Relaxed point defects in Zr2Fe2SiGe (P-6)

Each is one defect in a periodic cell, named by the atoms that it adds and removes. Nearby atoms may have rearranged, and its site needn't be the most stable one. Unless it was free, the lattice is the bulk crystal's, which may come from another functional.

One Zr vacancy (Fe24Ge12Si12Zr23, net moment 0.8 μB), relaxed in r2SCAN:
71
Lattice="6.6967 -0.0036 -7.2836 6.6967 -0.0036 7.2836 -13.3872 -11.602 0" pbc="T T T"
Ge -3.341 -9.666 -5.457
Fe 2.54 -4.393 -5.487
Si 3.345 -1.947 -5.461
Fe 5.825 -1.407 -5.486
Zr -1.946 -8.178 -3.672
Ge -3.323 -5.816 -3.669
Zr 3.934 -0.015 -3.654
Ge -6.703 -11.58 -3.64
Zr -5.338 -9.192 -3.635
Zr 0.516 -5.839 -3.594
Ge 3.298 -5.821 -3.609
Zr 4.684 -3.424 -3.632
Zr 1.39 -2.352 -3.64
Fe -7.485 -10.143 -1.773
Ge -3.28 -9.586 -1.767
Si -0.047 -7.815 -1.769
Si -6.69 -7.73 -1.807
Fe -4.174 -7.202 -1.777
Fe 4.985 -5.843 -1.771
Fe 2.526 -4.348 -1.782
Ge 6.697 -3.875 -1.82
Ge -0.008 -3.836 -1.816
Si 3.349 -1.934 -1.818
Fe 5.832 -1.403 -1.783
Fe 1.645 -0.034 -1.787
Fe 8.363 -0.022 -1.774
Fe -0.813 -10.142 -1.711
Fe 2.452 -7.226 -1.744
Si -6.698 -11.591 0.006
Zr 1.36 -9.263 0.01
Zr -5.327 -9.207 0
Zr -8.662 -8.137 -0.001
Si -3.232 -5.925 0.002
Zr -6.041 -5.812 0.005
Zr 0.509 -5.834 -0.011
Si 3.292 -5.787 -0.002
Zr -2.033 -3.438 0.016
Zr 4.689 -3.432 0.002
Zr 1.388 -2.362 0.008
Zr 8.071 -2.359 0.004
Si 0.005 -0.031 0.004
Zr 3.955 -0.025 0.007
Zr 10.651 -0.037 -0.001
Fe -1.843 -8.204 0.099
Fe -0.806 -10.123 1.715
Fe 2.434 -7.213 1.734
Fe -7.486 -10.14 1.784
Ge -3.297 -9.62 1.79
Si -0.045 -7.765 1.803
Si -6.687 -7.732 1.811
Fe -4.207 -7.221 1.791
Fe -1.704 -5.89 1.806
Fe 4.988 -5.843 1.762
Fe 2.513 -4.357 1.775
Ge -0.02 -3.864 1.827
Ge 6.696 -3.877 1.825
Si 3.345 -1.934 1.827
Fe 5.831 -1.41 1.796
Fe 1.646 -0.032 1.798
Fe 8.358 -0.024 1.782
Ge -6.706 -11.583 3.644
Zr -5.331 -9.206 3.645
Zr 0.584 -5.832 3.624
Zr 4.688 -3.404 3.63
Zr 1.38 -2.359 3.644
Zr -1.953 -8.168 3.662
Zr 3.928 -0.008 3.677
Ge -3.34 -9.672 5.469
Fe 2.579 -4.425 5.512
Si 3.344 -1.96 5.47
Fe 5.82 -1.399 5.491

One Fe vacancy (Fe23Ge12Si12Zr24, net moment 2.1 μB), relaxed in r2SCAN:
71
Lattice="6.6967 -0.0036 -7.2836 6.6967 -0.0036 7.2836 -13.3872 -11.602 0" pbc="T T T"
Ge -3.33 -9.644 -5.461
Fe 2.558 -4.359 -5.499
Si 3.354 -1.941 -5.466
Fe 5.858 -1.375 -5.508
Zr -5.337 -9.197 -3.631
Zr -1.937 -8.166 -3.639
Zr 0.598 -5.83 -3.639
Ge 3.345 -5.806 -3.637
Zr 4.701 -3.412 -3.642
Zr 1.397 -2.366 -3.645
Zr 3.956 -0.026 -3.641
Ge 6.742 -0.003 -3.638
Fe -7.505 -10.159 -1.769
Fe -0.813 -10.151 -1.815
Ge -3.344 -9.668 -1.82
Si -6.688 -7.743 -1.817
Si 0.012 -7.747 -1.816
Fe -4.209 -7.213 -1.787
Fe 2.489 -7.22 -1.777
Fe -1.69 -5.84 -1.78
Fe 5.005 -5.844 -1.784
Fe 2.559 -4.351 -1.777
Ge 0.017 -3.861 -1.814
Ge 6.709 -3.866 -1.825
Si 3.35 -1.94 -1.822
Fe 5.816 -1.407 -1.768
Fe 1.646 -0.038 -1.798
Fe 8.343 -0.043 -1.775
Zr -5.344 -9.231 0.003
Zr 1.355 -9.231 -0.009
Zr -8.647 -8.15 -0.002
Zr -1.959 -8.162 -0.002
Zr -6.084 -5.823 -0.002
Si -3.352 -5.802 -0.003
Zr 0.608 -5.826 0.008
Si 3.344 -5.808 0
Zr -1.998 -3.425 0
Zr 4.713 -3.446 -0.011
Zr 1.393 -2.351 -0.007
Zr 8.084 -2.359 0.003
Zr 3.918 -0.027 0.014
Si 6.672 -0.003 0.004
Zr 10.65 -0.027 -0.005
Fe -0.774 -10.193 1.778
Fe -7.489 -10.149 1.783
Ge -3.34 -9.669 1.821
Si 0.007 -7.764 1.816
Si -6.683 -7.739 1.817
Fe -4.207 -7.207 1.783
Fe 2.482 -7.209 1.783
Fe -1.688 -5.841 1.783
Fe 5.006 -5.845 1.782
Fe 2.549 -4.369 1.785
Ge 6.709 -3.871 1.822
Ge 0.008 -3.843 1.82
Si 3.385 -1.998 1.82
Fe 5.835 -1.418 1.782
Fe 8.342 -0.042 1.784
Zr -5.341 -9.216 3.638
Zr -1.949 -8.174 3.642
Zr 0.591 -5.829 3.632
Ge 3.344 -5.81 3.643
Zr 3.894 -0.031 3.629
Ge 6.667 -0.003 3.635
Zr 4.719 -3.432 3.655
Zr 1.404 -2.38 3.652
Ge -3.343 -9.673 5.458
Fe 2.558 -4.356 5.494
Si 3.35 -1.946 5.469
Fe 5.811 -1.417 5.47
Si -6.687 -11.603 7.238

One Ge vacancy (Fe24Ge11Si12Zr24, net moment 0.2 μB), relaxed in r2SCAN:
71
Lattice="6.6967 -0.0036 -7.2836 6.6967 -0.0036 7.2836 -13.3872 -11.602 0" pbc="T T T"
Ge -3.358 -9.659 -5.453
Fe 2.567 -4.355 -5.495
Si 3.376 -1.923 -5.454
Fe 5.864 -1.309 -5.521
Zr -5.459 -9.472 -3.642
Zr -1.96 -8.178 -3.642
Ge -3.34 -5.803 -3.642
Zr 0.599 -5.831 -3.642
Zr 4.715 -3.407 -3.642
Zr 1.414 -2.359 -3.642
Zr 4.16 -0.024 -3.642
Fe -7.472 -10.27 -1.76
Fe -0.798 -10.15 -1.799
Ge -3.358 -9.659 -1.83
Si -6.666 -7.788 -1.836
Si 0.009 -7.744 -1.822
Fe -4.209 -7.214 -1.788
Fe 2.498 -7.215 -1.783
Fe -1.688 -5.84 -1.774
Fe 2.567 -4.355 -1.788
Ge 0.009 -3.868 -1.828
Ge 6.727 -3.827 -1.839
Si 3.376 -1.923 -1.83
Fe 5.864 -1.309 -1.763
Fe 1.678 -0.04 -1.817
Fe 8.335 -0.04 -1.688
Zr -5.333 -9.238 0.023
Zr 1.364 -9.242 -0.023
Zr -8.655 -8.158 0.002
Zr -1.958 -8.161 -0.002
Zr -6.091 -5.825 -0.021
Si -3.349 -5.801 0.002
Zr 0.606 -5.829 0.021
Si 3.348 -5.805 -0.002
Zr -1.996 -3.424 -0.003
Zr 4.701 -3.428 0.003
Zr 1.401 -2.352 -0.024
Zr 8.098 -2.355 0.024
Zr 3.967 -0.024 0.009
Zr 10.664 -0.027 -0.009
Si 6.702 -0.007 0.078
Fe 1.639 -0.036 1.688
Fe -0.775 -10.273 1.76
Fe -7.495 -10.147 1.799
Ge -3.324 -9.687 1.832
Si 0.03 -7.792 1.836
Si -6.688 -7.74 1.822
Fe -4.199 -7.211 1.783
Fe 2.488 -7.218 1.788
Fe -1.676 -5.843 1.785
Fe 5.009 -5.844 1.774
Fe 2.553 -4.353 1.789
Ge 6.705 -3.871 1.828
Ge 0.031 -3.823 1.839
Si 3.333 -1.949 1.826
Fe 5.826 -1.422 1.804
Fe 8.375 -0.043 1.817
Ge -6.708 -11.604 3.642
Zr -5.328 -9.221 3.642
Zr -1.942 -8.186 3.642
Ge -3.339 -5.805 3.642
Zr 0.603 -5.835 3.642
Zr 4.687 -3.407 3.642
Zr 1.278 -2.115 3.642
Zr 3.907 -0.024 3.642
Ge -3.324 -9.687 5.452
Fe -1.676 -5.843 5.498
Fe 2.553 -4.353 5.494
Si 3.333 -1.949 5.457
Fe 5.826 -1.422 5.48
Si 6.702 -0.007 7.205

One Si vacancy (Fe24Ge12Si11Zr24, net moment 0.2 μB), relaxed in r2SCAN:
71
Lattice="6.6967 -0.0036 -7.2836 6.6967 -0.0036 7.2836 -13.3872 -11.602 0" pbc="T T T"
Ge -3.353 -9.659 -5.47
Fe 2.569 -4.356 -5.504
Si 3.375 -1.929 -5.476
Fe 5.857 -1.321 -5.449
Fe 8.354 -0.042 -5.375
Zr 1.413 -2.369 -3.664
Zr -5.327 -9.217 -3.62
Zr -1.947 -8.171 -3.647
Zr 0.587 -5.831 -3.621
Ge 3.342 -5.806 -3.639
Zr 4.705 -3.416 -3.637
Zr 3.954 -0.027 -3.636
Ge 6.707 -0.007 -3.555
Fe -0.778 -10.259 -1.837
Fe -7.494 -10.144 -1.766
Ge -3.323 -9.681 -1.812
Si 0.028 -7.786 -1.802
Si -6.686 -7.739 -1.812
Fe -4.198 -7.211 -1.783
Fe 2.486 -7.219 -1.771
Fe -1.679 -5.843 -1.784
Fe 5.007 -5.844 -1.788
Fe 2.551 -4.353 -1.772
Ge 6.707 -3.873 -1.816
Ge 0.028 -3.826 -1.805
Si 3.34 -1.95 -1.811
Fe 5.826 -1.425 -1.761
Fe 8.378 -0.043 -1.741
Zr 1.26 -9.442 0
Zr -5.33 -9.236 0
Zr -8.664 -8.159 0
Zr -1.951 -8.171 0
Zr -6.081 -5.824 0
Si -3.339 -5.805 0
Zr 0.615 -5.83 0
Si 3.354 -5.806 0
Zr -1.986 -3.421 0
Zr 4.689 -3.426 0
Zr 8.101 -2.354 0
Zr 1.295 -2.147 0
Zr 3.926 -0.022 0
Si 6.677 -0.003 0
Zr 10.824 -0.027 0
Fe 8.378 -0.043 1.741
Fe -0.778 -10.259 1.837
Fe -7.494 -10.144 1.766
Ge -3.323 -9.681 1.812
Si 0.028 -7.786 1.802
Si -6.686 -7.739 1.812
Fe -4.198 -7.211 1.783
Fe 2.486 -7.219 1.771
Fe -1.679 -5.843 1.784
Fe 5.007 -5.844 1.788
Fe 2.551 -4.353 1.772
Ge 6.707 -3.873 1.816
Ge 0.028 -3.826 1.805
Si 3.34 -1.95 1.811
Fe 5.826 -1.425 1.761
Zr -5.327 -9.217 3.62
Zr -1.947 -8.171 3.647
Zr 0.587 -5.831 3.621
Ge 3.342 -5.806 3.639
Zr 4.705 -3.416 3.637
Zr 3.954 -0.027 3.636
Ge 6.707 -0.007 3.555
Zr 1.413 -2.369 3.664
Fe 5.857 -1.321 5.449
Fe 8.354 -0.042 5.375
Ge -3.353 -9.659 5.47
Fe 2.569 -4.356 5.504
Si 3.375 -1.929 5.476
